Relaxed structures: C2/m TaSb2(20-1) on Fm-3m CsH(100)

6 cells of TaSb2(20-1) on 8 of CsH(100), with [132] along [011]; the film is strained by +2.1% and −1.9% in the plane and +0.2% along its normal. The learned potential PET-MAD placed the film on the substrate, for up to three pairs of terminations. DFT then relaxed up to 6 Å on each side of the interface, with the rest of the substrate held and the rest of the film rigid, and the same atoms of each slab alone.

The interface (48 Cs, 48 H, 72 Sb and 36 Ta atoms), relaxed in r2SCAN+rVV10:
204
Lattice="-8.9303 0 0 -4.4652 -17.8606 0 0 0 46.08" pbc="T T F"
Cs -11.163 -15.63 6.738
Cs -6.698 -15.63 6.738
Cs -11.163 -11.165 6.738
Cs -6.698 -11.165 6.738
Cs -6.698 -6.7 6.738
Cs -2.233 -6.7 6.738
Cs -6.698 -2.235 6.738
Cs -2.233 -2.235 6.738
H -8.935 -13.402 6.803
H -4.47 -13.402 6.803
H -8.935 -8.937 6.803
H -4.47 -8.937 6.803
H -8.935 -4.471 6.803
H -4.47 -4.471 6.803
H -4.47 -0.006 6.803
H -0.005 -0.006 6.803
Cs -13.384 -17.852 9.893
Cs -8.919 -17.852 9.893
H -11.171 -15.63 9.879
H -6.706 -15.63 9.879
Cs -8.919 -13.387 9.893
Cs -4.454 -13.387 9.893
H -11.171 -11.165 9.879
H -6.706 -11.165 9.879
Cs -8.919 -8.921 9.893
Cs -4.454 -8.921 9.893
H -6.706 -6.699 9.879
H -2.241 -6.699 9.879
Cs -8.919 -4.456 9.893
Cs -4.454 -4.456 9.893
H -6.706 -2.234 9.879
H -2.241 -2.234 9.879
Cs -11.163 -15.628 13.059
Cs -6.698 -15.628 13.059
H -8.93 -13.396 13.059
H -4.465 -13.396 13.059
Cs -11.163 -11.163 13.059
Cs -6.698 -11.163 13.059
H -8.93 -8.93 13.059
H -4.465 -8.93 13.059
Cs -6.698 -6.698 13.059
Cs -2.233 -6.698 13.059
H -8.93 -4.465 13.059
H -4.465 -4.465 13.059
Cs -6.698 -2.233 13.059
Cs -2.233 -2.233 13.059
H -4.465 0 13.059
H 0 0 13.059
H -11.163 -15.628 16.216
H -6.698 -15.628 16.216
Cs -8.93 -13.396 16.216
Cs -4.465 -13.396 16.216
H -11.163 -11.163 16.216
H -6.698 -11.163 16.216
Cs -8.93 -8.93 16.216
Cs -4.465 -8.93 16.216
H -6.698 -6.698 16.216
H -2.233 -6.698 16.216
Cs -8.93 -4.465 16.216
Cs -4.465 -4.465 16.216
H -6.698 -2.233 16.216
H -2.233 -2.233 16.216
Cs -4.465 0 16.216
Cs 0 0 16.216
Cs -11.17 -15.617 19.293
Cs -6.662 -11.136 19.348
H -9.007 -17.85 19.427
Cs -6.814 -15.606 19.36
H -9.015 -13.357 19.397
Cs -11.21 -11.104 19.354
H -8.885 -8.934 19.419
H -4.467 -8.892 19.396
Cs -6.664 -6.651 19.354
Cs -2.187 -6.702 19.39
H -8.93 -4.45 19.426
H -4.424 -4.434 19.407
Cs -6.741 -2.237 19.398
Cs -2.21 -2.219 19.366
H -4.504 -17.727 19.461
H -4.488 -13.488 19.494
H -11.588 -11.428 22.297
H -7.29 -15.555 22.388
H -6.781 -11.083 22.35
H -1.993 -6.777 22.444
H -6.494 -6.564 22.367
H -2.388 -2.241 22.379
H -7.135 -1.818 22.36
Cs -9.115 -12.99 22.562
Cs -4.124 -4.704 22.64
Cs -4.663 -0.237 22.631
Cs -5.062 -17.842 22.748
Cs -4.993 -13.328 22.723
Cs -4.343 -8.96 22.671
Cs -8.573 -8.672 22.66
Cs -8.758 -4.358 22.728
H -10.944 -15.886 24.617
Sb -5.245 -15.643 26.156
Sb -11.94 -12.674 26.159
Sb -6.178 -10.195 26.239
Sb -9.755 -9.699 26.17
Sb -7.5 -6.703 26.162
Sb -5.287 -3.723 26.174
Sb -3.046 -0.755 26.163
Sb -10.646 -16.115 26.322
Sb -8.392 -13.141 26.302
Sb -3.955 -7.195 26.279
Sb -1.728 -4.212 26.271
Sb -8.404 -1.268 26.264
Ta -7.893 -15.859 27.164
Ta -5.674 -12.922 27.197
Ta -3.47 -9.963 27.188
Ta -10.16 -6.973 27.18
Ta -7.929 -4.01 27.203
Ta -5.719 -1.036 27.185
Ta -5.767 -17.635 28.272
Ta -12.412 -14.683 28.254
Ta -10.209 -11.676 28.282
Ta -7.996 -8.706 28.267
Ta -5.759 -5.735 28.282
Ta -3.532 -2.747 28.28
Sb -7.454 -11.446 28.815
Sb -5.244 -8.486 28.799
Sb -3.007 -5.504 28.801
Sb -0.783 -2.531 28.802
Sb -11.967 -17.465 28.855
Sb -9.66 -14.397 28.85
Sb -8.467 -17.858 29.239
Sb -6.204 -14.885 29.255
Sb -3.979 -11.93 29.256
Sb -10.696 -8.938 29.251
Sb -8.466 -5.972 29.255
Sb -6.236 -2.996 29.264
Sb -5.894 -17.497 31.231
Sb -3.661 -14.52 31.231
Sb -10.359 -11.543 31.231
Sb -8.126 -8.567 31.231
Sb -5.894 -5.59 31.231
Sb -3.661 -2.613 31.231
Sb -9.113 -14.986 31.55
Sb -6.88 -12.009 31.55
Sb -4.648 -9.033 31.55
Sb -2.415 -6.056 31.55
Sb -9.113 -3.079 31.55
Sb -6.88 -0.102 31.55
Ta -8.608 -17.738 32.184
Ta -6.376 -14.761 32.184
Ta -4.143 -11.784 32.184
Ta -10.841 -8.808 32.184
Ta -8.608 -5.831 32.184
Ta -6.376 -2.854 32.184
Ta -4.146 -16.52 33.342
Ta -10.844 -13.543 33.342
Ta -8.611 -10.566 33.342
Ta -6.379 -7.589 33.342
Ta -4.146 -4.613 33.342
Ta -1.914 -1.636 33.342
Sb -10.345 -16.302 33.978
Sb -8.112 -13.325 33.978
Sb -5.879 -10.348 33.978
Sb -3.647 -7.371 33.978
Sb -1.414 -4.395 33.978
Sb -8.112 -1.418 33.978
Sb -6.864 -16.763 34.295
Sb -4.632 -13.786 34.295
Sb -11.329 -10.809 34.295
Sb -9.097 -7.832 34.295
Sb -6.864 -4.856 34.295
Sb -4.632 -1.879 34.295
Sb -4.294 -16.399 36.246
Sb -10.991 -13.422 36.246
Sb -8.759 -10.445 36.246
Sb -6.526 -7.469 36.246
Sb -4.294 -4.492 36.246
Sb -2.061 -1.515 36.246
Sb -9.741 -16.859 36.669
Sb -7.508 -13.882 36.669
Sb -5.275 -10.905 36.669
Sb -3.043 -7.928 36.669
Sb -9.741 -4.952 36.669
Sb -7.508 -1.975 36.669
Ta -6.999 -16.634 37.204
Ta -4.766 -13.657 37.204
Ta -11.464 -10.68 37.204
Ta -9.231 -7.703 37.204
Ta -6.999 -4.726 37.204
Ta -4.766 -1.75 37.204
Ta -11.526 -15.392 38.29
Ta -9.294 -12.415 38.29
Ta -7.061 -9.438 38.29
Ta -4.828 -6.462 38.29
Ta -2.596 -3.485 38.29
Ta -0.363 -0.508 38.29
Sb -8.765 -15.2 39.154
Sb -6.532 -12.223 39.154
Sb -4.3 -9.246 39.154
Sb -2.067 -6.269 39.154
Sb -8.765 -3.293 39.154
Sb -6.532 -0.316 39.154
Sb -5.234 -15.67 39.38
Sb -11.932 -12.693 39.38
Sb -9.699 -9.716 39.38
Sb -7.467 -6.74 39.38
Sb -5.234 -3.763 39.38
Sb -3.002 -0.786 39.38

The strained slab of C2/m TaSb2(20-1) alone (72 Sb and 36 Ta atoms), relaxed in r2SCAN+rVV10:
108
Lattice="-8.9303 0 0 -4.4652 -17.8606 0 0 0 26.88" pbc="T T F"
Sb -5.256 -15.665 6.851
Sb -11.953 -12.688 6.851
Sb -9.721 -9.71 6.85
Sb -7.488 -6.734 6.851
Sb -5.256 -3.757 6.851
Sb -3.023 -0.78 6.851
Sb -10.652 -16.146 6.972
Sb -8.42 -13.169 6.972
Sb -6.187 -10.193 6.972
Sb -3.955 -7.216 6.973
Sb -1.722 -4.239 6.972
Sb -8.42 -1.262 6.972
Ta -7.912 -15.93 7.864
Ta -5.679 -12.953 7.864
Ta -3.446 -9.976 7.864
Ta -10.144 -6.999 7.865
Ta -7.912 -4.023 7.864
Ta -5.679 -1.046 7.864
Ta -5.751 -17.649 8.969
Ta -12.449 -14.673 8.969
Ta -10.216 -11.695 8.969
Ta -7.984 -8.72 8.969
Ta -5.751 -5.742 8.969
Ta -3.518 -2.766 8.969
Sb -11.926 -17.43 9.475
Sb -9.694 -14.453 9.475
Sb -7.46 -11.476 9.475
Sb -5.228 -8.499 9.475
Sb -2.995 -5.522 9.475
Sb -0.763 -2.546 9.475
Sb -6.22 -14.91 9.932
Sb -3.987 -11.934 9.932
Sb -10.685 -8.957 9.932
Sb -8.453 -5.98 9.932
Sb -6.22 -3.003 9.932
Sb -3.988 -0.026 9.932
Sb -5.88 -17.517 11.912
Sb -3.648 -14.54 11.912
Sb -10.345 -11.564 11.912
Sb -8.113 -8.587 11.912
Sb -5.88 -5.61 11.912
Sb -3.647 -2.633 11.912
Sb -9.099 -15.007 12.231
Sb -6.867 -12.03 12.231
Sb -4.634 -9.053 12.231
Sb -2.401 -6.076 12.231
Sb -9.099 -3.1 12.231
Sb -6.867 -0.123 12.231
Ta -8.595 -17.759 12.865
Ta -6.362 -14.782 12.865
Ta -4.129 -11.805 12.865
Ta -10.827 -8.828 12.865
Ta -8.595 -5.851 12.865
Ta -6.362 -2.875 12.865
Ta -13.063 -16.54 14.022
Ta -10.83 -13.563 14.022
Ta -8.598 -10.586 14.022
Ta -6.365 -7.61 14.022
Ta -4.133 -4.633 14.022
Ta -1.9 -1.656 14.022
Sb -10.331 -16.322 14.659
Sb -8.098 -13.345 14.659
Sb -5.866 -10.369 14.659
Sb -3.633 -7.392 14.659
Sb -1.401 -4.415 14.659
Sb -8.098 -1.438 14.659
Sb -6.851 -16.783 14.976
Sb -4.618 -13.806 14.976
Sb -11.316 -10.83 14.976
Sb -9.083 -7.853 14.976
Sb -6.851 -4.876 14.976
Sb -4.618 -1.899 14.976
Sb -4.28 -16.419 16.926
Sb -10.978 -13.443 16.926
Sb -8.745 -10.466 16.926
Sb -6.513 -7.489 16.926
Sb -4.28 -4.512 16.926
Sb -2.047 -1.536 16.926
Sb -9.727 -16.879 17.35
Sb -7.494 -13.902 17.35
Sb -5.262 -10.926 17.35
Sb -3.029 -7.949 17.35
Sb -9.727 -4.972 17.35
Sb -7.494 -1.995 17.35
Ta -6.985 -16.654 17.885
Ta -4.752 -13.677 17.885
Ta -11.45 -10.7 17.885
Ta -9.218 -7.724 17.885
Ta -6.985 -4.747 17.885
Ta -4.752 -1.77 17.885
Ta -11.512 -15.412 18.97
Ta -9.28 -12.435 18.97
Ta -7.047 -9.459 18.97
Ta -4.815 -6.482 18.97
Ta -2.582 -3.505 18.97
Ta -0.349 -0.528 18.97
Sb -8.751 -15.22 19.835
Sb -6.519 -12.244 19.835
Sb -4.286 -9.267 19.835
Sb -2.053 -6.29 19.835
Sb -8.751 -3.313 19.835
Sb -6.519 -0.336 19.835
Sb -5.221 -15.69 20.06
Sb -11.918 -12.713 20.06
Sb -9.686 -9.737 20.06
Sb -7.453 -6.76 20.06
Sb -5.221 -3.783 20.06
Sb -2.988 -0.806 20.06
